Relaxed structures from a DFT study of these cases:
- an O dangling bond (backed by two Hf) with added H near the interface of amorphous HfO2 on monolayer WSe2
- an O dangling bond (backed by two Hf) near the interface of amorphous HfO2 on monolayer WSe2

They can include metastable forms and reference structures, such as a clean host or a free molecule. Learned potentials proposed many of the starting structures, and made any amorphous part.

A periodic cell (H7Hf50O104Se32W16, net moment 1 μB), relaxed in HSE06+D3(BJ):
209
Lattice="13.1978 0 0 0 11.4296 0 0 0 20.1295" pbc="T T T"
Se 8.661 0.623 1.535
Se 6.979 3.47 1.528
Se 10.319 3.466 1.54
Se 5.29 6.328 1.549
Se 8.644 6.358 1.529
Se 3.651 9.209 1.542
Se 2.012 0.608 1.59
Se 11.949 0.624 1.569
Se 5.32 0.654 1.587
Se 3.653 3.446 1.592
Se 0.385 3.466 1.566
Se 2.022 6.328 1.581
Se 11.952 6.326 1.561
Se 0.386 9.194 1.571
Se 7.006 9.227 1.556
Se 10.314 9.21 1.558
W 2.016 2.508 3.243
W 8.651 2.531 3.177
W 11.935 2.523 3.224
W 5.336 2.552 3.223
W 0.374 5.371 3.22
W 3.66 5.366 3.214
W 6.989 5.387 3.159
W 10.29 5.379 3.182
W 2.038 8.244 3.22
W 11.94 8.232 3.215
W 5.322 8.266 3.164
W 8.65 8.258 3.187
W 0.378 11.088 3.243
W 3.676 11.094 3.226
W 7.005 11.126 3.198
W 10.295 11.108 3.215
Se 7.023 3.503 4.823
Se 8.631 6.337 4.814
Se 5.339 6.352 4.792
Se 6.982 9.202 4.828
Se 2.032 0.602 4.898
Se 5.358 0.643 4.87
Se 8.645 0.644 4.856
Se 11.927 0.624 4.888
Se 0.369 3.481 4.886
Se 3.665 3.473 4.877
Se 10.273 3.49 4.851
Se 2.014 6.333 4.859
Se 11.917 6.325 4.868
Se 0.384 9.176 4.885
Se 3.7 9.184 4.859
Se 10.287 9.194 4.864
H 5.876 6.616 7.039
H 2.876 5.578 7.074
O 5.441 3.436 7.294
H 8.49 7.063 7.318
H 0.357 0.271 7.562
O 3.538 5.97 7.65
O 0.1 10.784 7.726
O 0.938 2.075 7.795
O 10.967 2.54 7.844
O 6.136 6.301 7.912
O 8.395 7.746 7.99
O 3.142 9.324 7.952
Hf 5.967 1.733 8.118
O 4.037 0.971 8.273
O 7.977 1.347 8.458
O 13.095 5.028 8.464
O 1.061 7.715 8.495
Hf 12.684 3.15 8.643
Hf 4.988 4.705 8.757
Hf 3.049 7.578 8.915
O 11.904 8.629 8.886
O 10.66 6.378 9.002
O 6.03 11.17 8.99
Hf 2.403 1.865 9.081
Hf 0.559 9.633 9.205
O 3.222 3.729 9.283
Hf 9.993 8.244 9.321
Hf 4.095 10.45 9.259
Hf 9.906 2.029 9.361
O 5.102 8.526 9.366
Hf 12.745 6.688 9.504
Hf 6.839 7.491 9.494
O 8.769 3.764 9.629
O 5.825 2.897 9.731
O 2.086 11.316 9.674
O 9.877 11.251 9.747
O 8.123 9.206 9.871
Hf 7.818 11.234 9.905
O 6.429 5.492 10.209
O 3.99 6.089 10.194
O 11.756 1.388 10.257
O 0.861 2.951 10.263
O 11.319 3.691 10.366
O 2.377 8.972 10.397
Hf 9.932 5.202 10.592
O 1.485 6.228 10.625
O 8.81 7.041 10.739
O 13.108 10.705 10.944
Hf 2.29 4.463 11.005
O 8.376 1.472 11.087
O 3.051 1.745 11.147
Hf 7.296 3.342 11.055
O 13.153 8.163 11.08
O 10.493 9.01 11.211
O 11.603 6.158 11.33
O 4.263 10.718 11.381
Hf 11.183 11.15 11.362
O 6.407 7.84 11.609
O 7.083 10.498 11.718
Hf 12.632 2.716 11.832
Hf 1.785 11.281 11.759
Hf 5.177 6.103 11.89
Hf 1.761 7.823 11.995
O 8.832 4.396 12.118
Hf 8.449 8.763 12.098
O 6.311 1.918 12.318
O 0.872 4.249 12.445
O 3.698 4.742 12.402
O 3.821 7.826 12.43
Hf 4.432 1.26 12.472
O 6.288 4.467 12.549
Hf 11.737 7.713 12.603
Hf 5.27 9.352 12.625
O 0.76 1.335 12.729
O 11.254 1.305 12.705
O 9.377 10.675 12.896
O 1.485 9.632 12.997
Hf 7.66 0.523 13.155
O 2.972 0.247 13.419
O 11.81 3.749 13.392
O 0.494 7.129 13.461
O 9.781 8.089 13.515
O 11.961 9.611 13.532
O 5.606 11.293 13.625
O 7.121 8.914 13.747
O 8.549 2.268 13.777
Hf 7.842 4.249 13.938
O 3.747 2.559 13.958
O 11.483 6.259 14.119
O 5.222 6.362 14.079
Hf 10.525 2.434 14.245
Hf 0.046 5.116 14.189
O 7.985 6.243 14.179
Hf 1.945 1.679 14.493
Hf 4.329 4.44 14.459
O 2.711 5.651 14.727
O 4.714 9.026 14.657
Hf 0.491 9.656 14.79
Hf 10.316 10.024 14.78
O 0.732 3.248 14.93
O 6.264 3.917 15.113
O 9.597 4.238 15.091
O 7.687 11.35 15.124
O 10.283 0.654 15.214
Hf 9.787 6.503 15.151
Hf 6.649 7.549 15.175
Hf 3.444 7.363 15.358
O 1.34 11.344 15.415
Hf 5.607 10.755 15.582
O 1.769 8.492 15.799
O 12.087 10.351 15.885
O 10.278 8.332 15.951
O 11.502 2.602 16.093
O 13.059 5.264 16.257
O 2.348 2.097 16.496
O 4.252 4.006 16.546
O 8.046 6.982 16.522
O 5.164 7.07 16.458
O 6.585 9.347 16.626
O 6.064 1.109 16.66
O 3.997 11.069 16.841
Hf 8.322 0.722 16.946
O 8.138 2.801 16.885
Hf 0.214 3.272 16.96
O 10.209 5.709 16.999
O 9.736 10.569 16.992
Hf 11.449 0.556 17.05
Hf 6.221 3.424 17.105
O 2.92 6.738 17.228
Hf 10.054 3.647 17.266
O 12.595 7.981 17.333
Hf 1.973 0.17 17.43
O 0.113 1.209 17.558
Hf 10.756 8.894 17.853
O 9.99 1.597 17.952
O 6.51 5.123 18.049
Hf 1.47 7.999 17.965
Hf 3.233 3.143 18.098
Hf 12.206 6.059 18.077
O 11.852 4.006 18.232
Hf 4.878 6.462 18.324
O 1.341 9.975 18.325
Hf 5.077 0.523 18.442
O 1.439 3.796 18.387
Hf 8.502 6.582 18.397
O 7.361 0.011 18.526
Hf 6.937 9.414 18.613
O 11.775 10.53 18.642
O 5.238 2.587 18.67
O 8.824 8.635 18.665
O 3.114 1.155 18.805
H 12.732 10.393 18.781
O 9.043 4.568 18.933
O 10.644 7.105 18.916
O 6.569 7.442 18.991
O 3.448 7.879 18.969
O 0.64 6.581 19.052
O 3.703 4.958 19.157
H 2.817 5.329 19.298
O 5.239 10.184 19.265
H 8.421 4.061 19.461

A periodic cell (H7Hf50O104Se32W16, charge +1), relaxed in HSE06+D3(BJ):
209
Lattice="13.1978 0 0 0 11.4296 0 0 0 20.1295" pbc="T T T"
Se 8.644 0.572 1.527
Se 6.965 3.422 1.524
Se 10.306 3.411 1.539
Se 8.623 6.306 1.522
Se 3.63 9.154 1.544
Se 6.981 9.169 1.545
Se 1.991 0.556 1.589
Se 5.3 0.603 1.576
Se 11.934 0.573 1.568
Se 0.368 3.412 1.565
Se 3.632 3.396 1.59
Se 2.007 6.281 1.583
Se 5.278 6.277 1.551
Se 11.935 6.271 1.555
Se 0.369 9.145 1.57
Se 10.297 9.16 1.551
W 1.998 2.456 3.241
W 5.32 2.5 3.214
W 8.635 2.477 3.171
W 11.918 2.47 3.223
W 0.357 5.318 3.216
W 3.648 5.315 3.214
W 6.973 5.337 3.161
W 10.272 5.327 3.176
W 2.017 8.194 3.222
W 5.305 8.211 3.165
W 8.631 8.206 3.178
W 11.921 8.18 3.209
W 0.36 11.037 3.243
W 3.658 11.042 3.221
W 6.987 11.073 3.186
W 10.277 11.057 3.208
Se 8.624 0.59 4.848
Se 7.008 3.446 4.817
Se 10.254 3.438 4.847
Se 5.325 6.299 4.795
Se 8.617 6.289 4.811
Se 6.967 9.153 4.82
Se 2.016 0.55 4.896
Se 5.342 0.591 4.86
Se 11.906 0.572 4.886
Se 0.351 3.43 4.884
Se 3.65 3.419 4.872
Se 1.996 6.279 4.857
Se 11.898 6.273 4.861
Se 0.361 9.125 4.885
Se 3.682 9.134 4.857
Se 10.267 9.142 4.855
H 5.885 6.637 7.023
H 2.842 5.574 7.114
O 5.438 3.472 7.301
H 8.497 7.087 7.313
H 0.369 0.294 7.563
O 3.531 5.986 7.642
O 0.113 10.809 7.739
O 0.95 2.102 7.809
O 10.978 2.559 7.855
O 6.118 6.343 7.912
O 3.148 9.379 7.938
O 8.403 7.765 7.991
Hf 5.977 1.767 8.116
O 4.046 1.01 8.279
O 7.987 1.38 8.467
O 13.096 5.052 8.458
O 1.079 7.733 8.508
Hf 12.692 3.175 8.649
Hf 4.978 4.738 8.753
Hf 3.077 7.627 8.877
O 11.914 8.651 8.889
O 10.664 6.4 9.012
O 6.039 11.206 8.989
Hf 2.413 1.899 9.089
Hf 0.569 9.655 9.211
O 3.22 3.768 9.304
Hf 10.002 8.267 9.317
Hf 4.106 10.491 9.254
Hf 9.915 2.054 9.368
O 5.109 8.568 9.355
Hf 12.754 6.706 9.504
Hf 6.843 7.524 9.484
O 8.772 3.788 9.634
O 5.824 2.923 9.735
O 2.105 11.349 9.69
O 9.887 11.275 9.754
O 8.131 9.231 9.873
Hf 7.827 11.261 9.903
O 6.416 5.527 10.203
O 3.966 6.145 10.211
O 11.761 1.412 10.276
O 0.86 2.977 10.28
O 11.321 3.713 10.377
O 2.406 8.976 10.39
Hf 9.934 5.226 10.594
O 1.435 6.215 10.662
O 8.807 7.065 10.745
Hf 7.298 3.359 11.048
Hf 2.283 4.477 11.032
O 13.126 10.739 10.95
O 8.378 1.491 11.097
O 13.152 8.199 11.082
O 3.057 1.795 11.168
O 10.498 9.03 11.214
O 11.606 6.177 11.338
O 4.271 10.76 11.387
Hf 11.195 11.168 11.365
O 6.386 7.876 11.601
O 7.089 10.522 11.72
Hf 12.629 2.733 11.844
Hf 1.796 11.325 11.765
Hf 5.185 6.133 11.877
Hf 1.757 7.831 11.973
O 8.829 4.41 12.124
Hf 8.461 8.786 12.093
O 6.326 1.947 12.333
O 3.688 4.8 12.442
Hf 4.444 1.303 12.483
O 0.881 4.245 12.488
O 6.282 4.493 12.545
O 3.791 7.854 12.529
Hf 11.743 7.727 12.602
Hf 5.279 9.399 12.612
O 11.263 1.313 12.725
O 0.768 1.361 12.757
O 9.382 10.691 12.91
O 1.504 9.664 12.983
Hf 7.67 0.541 13.16
O 2.989 0.292 13.433
O 11.809 3.76 13.413
O 0.506 7.127 13.454
O 9.791 8.109 13.522
O 11.975 9.634 13.523
O 5.62 11.326 13.634
O 7.131 8.937 13.74
O 8.559 2.28 13.784
Hf 7.847 4.256 13.928
O 3.769 2.612 13.985
O 5.252 6.394 14.046
O 11.485 6.279 14.129
Hf 0.027 5.128 14.199
O 7.996 6.252 14.171
Hf 10.527 2.436 14.262
Hf 1.968 1.724 14.507
Hf 4.352 4.499 14.457
O 4.721 9.089 14.64
O 2.757 5.692 14.823
Hf 0.507 9.721 14.75
Hf 10.335 10.03 14.778
O 0.748 3.28 14.974
O 6.248 3.861 15.093
O 9.595 4.25 15.098
O 7.683 11.363 15.149
O 10.273 0.66 15.244
Hf 9.787 6.512 15.157
Hf 3.487 7.457 15.233
Hf 6.683 7.575 15.161
O 1.371 11.387 15.428
Hf 5.622 10.78 15.589
O 1.755 8.495 15.759
O 12.11 10.389 15.864
O 10.261 8.35 15.965
O 11.514 2.607 16.11
O 13.052 5.299 16.285
O 5.131 7.055 16.369
O 2.448 2.142 16.512
O 8.05 6.985 16.513
O 6.559 9.317 16.605
O 6.061 1.138 16.677
O 4.35 4.226 16.708
O 8.184 2.751 16.859
O 4.012 11.092 16.857
Hf 8.349 0.678 16.977
Hf 0.218 3.309 16.99
O 10.19 5.705 17.02
O 9.745 10.565 17.012
Hf 11.475 0.563 17.059
Hf 6.258 3.297 17.054
Hf 10.06 3.628 17.278
O 2.924 6.783 17.284
O 12.517 7.998 17.313
Hf 1.997 0.212 17.44
O 0.143 1.239 17.555
Hf 1.302 8.075 17.851
Hf 10.684 8.902 17.888
O 10.01 1.58 17.979
O 6.7 5.027 17.965
Hf 12.17 6.055 18.113
Hf 5.022 6.165 18.133
Hf 3.254 3.169 18.153
O 11.861 4.015 18.251
O 3.429 7.725 18.308
O 1.325 9.999 18.312
O 1.458 3.821 18.409
Hf 8.518 6.525 18.387
Hf 5.08 0.503 18.485
O 7.306 11.36 18.504
Hf 6.843 9.321 18.61
O 11.759 10.527 18.64
O 5.258 2.584 18.677
O 8.757 8.602 18.665
O 3.121 1.172 18.837
H 12.706 10.399 18.824
O 10.614 7.104 18.938
O 6.509 7.325 18.918
O 9.104 4.529 18.965
O 0.629 6.641 19.012
O 3.712 5.001 19.22
O 5.16 10.124 19.242
H 2.849 5.402 19.406
H 8.503 4.017 19.514
